Relaxed crystal structures

Mg7NiO8 (P4/mmm), relaxed in r2SCAN+U:
{"group": "P4/mmm", "cell": {"a": 4.203, "c": 8.398}, "sites": [["Mg", "1a", 0, 0, 0], ["Mg", "1b", 0, 0, 0.5], ["Mg", "1c", 0.5, 0.5, 0], ["Mg", "4i", 0, 0.5, 0.2512], ["Ni", "1d", 0.5, 0.5, 0.5], ["O", "2e", 0, 0.5, 0.5], ["O", "2f", 0, 0.5, 0], ["O", "2g", 0, 0, 0.2507], ["O", "2h", 0.5, 0.5, 0.2492]]}

MgNiFe4O8 (R3m), relaxed in r2SCAN+U:
{"group": "R3m", "cell": {"a": 5.962, "c": 14.508}, "sites": [["Mg", "3a", 0, 0, 0.125], ["Fe", "3a", 0, 0, 0.8796], ["Ni", "3a", 0, 0, 0.5011], ["Fe", "9b", 0.4974, 0.5026, 0.0031], ["O", "3a", 0, 0, 0.2604], ["O", "3a", 0, 0, 0.7469], ["O", "9b", 0.178, 0.822, 0.0795], ["O", "9b", 0.8262, 0.1738, 0.923]]}

K2NiO3 (Cmcm), relaxed in r2SCAN+U:
{"group": "Cmcm", "cell": {"a": 11.961, "b": 6.249, "c": 5.668}, "sites": [["K", "8g", 0.148, 0.2548, 0.25], ["Ni", "4c", 0, 0.8086, 0.25], ["O", "4a", 0, 0, 0], ["O", "8g", 0.129, 0.683, 0.25]]}

Cs2MgNiO4 (I-4), relaxed in r2SCAN+U:
{"group": "I-4", "cell": {"a": 5.96, "c": 8.322}, "sites": [["Ni", "2a", 0, 0, 0], ["Mg", "2c", 0, 0.5, 0.25], ["Cs", "2b", 0, 0, 0.5], ["Cs", "2d", 0, 0.5, 0.75], ["O", "8g", 0.0785, 0.2371, 0.1226]]}

MgO (F-43m), relaxed in r2SCAN+U:
{"group": "F-43m", "cell": {"a": 4.564}, "sites": [["Mg", "4a", 0, 0, 0], ["O", "4c", 0.25, 0.25, 0.25]]}

NiFe5O8 (C2/m), relaxed in r2SCAN+U:
{"group": "C2/m", "cell": {"a": 10.283, "b": 5.962, "c": 5.895, "beta": 124.98}, "sites": [["Ni", "2a", 0, 0, 0], ["Fe", "2c", 0, 0, 0.5], ["Fe", "4i", 0.38, 0, 0.6308], ["Fe", "4e", 0.25, 0.25, 0], ["O", "4i", 0.2521, 0, 0.7669], ["O", "4i", 0.2468, 0, 0.2333], ["O", "8j", 0.0107, 0.244, 0.7611]]}

NiFe5O8 (Cm), relaxed in r2SCAN+U:
{"group": "Cm", "cell": {"a": 10.402, "b": 5.937, "c": 5.963, "beta": 124.38}, "sites": [["Ni", "2a", 0, 0, 0], ["Fe", "2a", 0.2512, 0, 0.7569], ["Fe", "2a", 0.6253, 0, 0.3827], ["Fe", "2a", 0.627, 0, 0.8844], ["Fe", "4b", 0.3759, 0.2492, 0.3817], ["O", "2a", 0.3892, 0, 0.1638], ["O", "2a", 0.3907, 0, 0.6297], ["O", "2a", 0.8612, 0, 0.5969], ["O", "2a", 0.8666, 0, 0.1394], ["O", "4b", 0.1127, 0.2686, 0.6212], ["O", "4b", 0.1383, 0.2655, 0.1475]]}

Mg3NiFe2O8 (R-3m), relaxed in r2SCAN+U:
{"group": "R-3m", "cell": {"a": 5.842, "c": 14.444}, "sites": [["Fe", "6c", 0, 0, 0.1338], ["Ni", "3b", 0, 0, 0.5], ["Mg", "9e", 0.5, 0, 0], ["O", "6c", 0, 0, 0.2595], ["O", "18h", 0.1799, 0.8201, 0.0889]]}

CsNiO2 (C2/c), relaxed in r2SCAN+U:
{"group": "C2/c", "cell": {"a": 6.532, "b": 10.703, "c": 4.966, "beta": 110.2}, "sites": [["Cs", "4e", 0, 0.3467, 0.25], ["Ni", "4e", 0, 0.9948, 0.25], ["O", "8f", 0.1626, 0.0886, 0.0807]]}
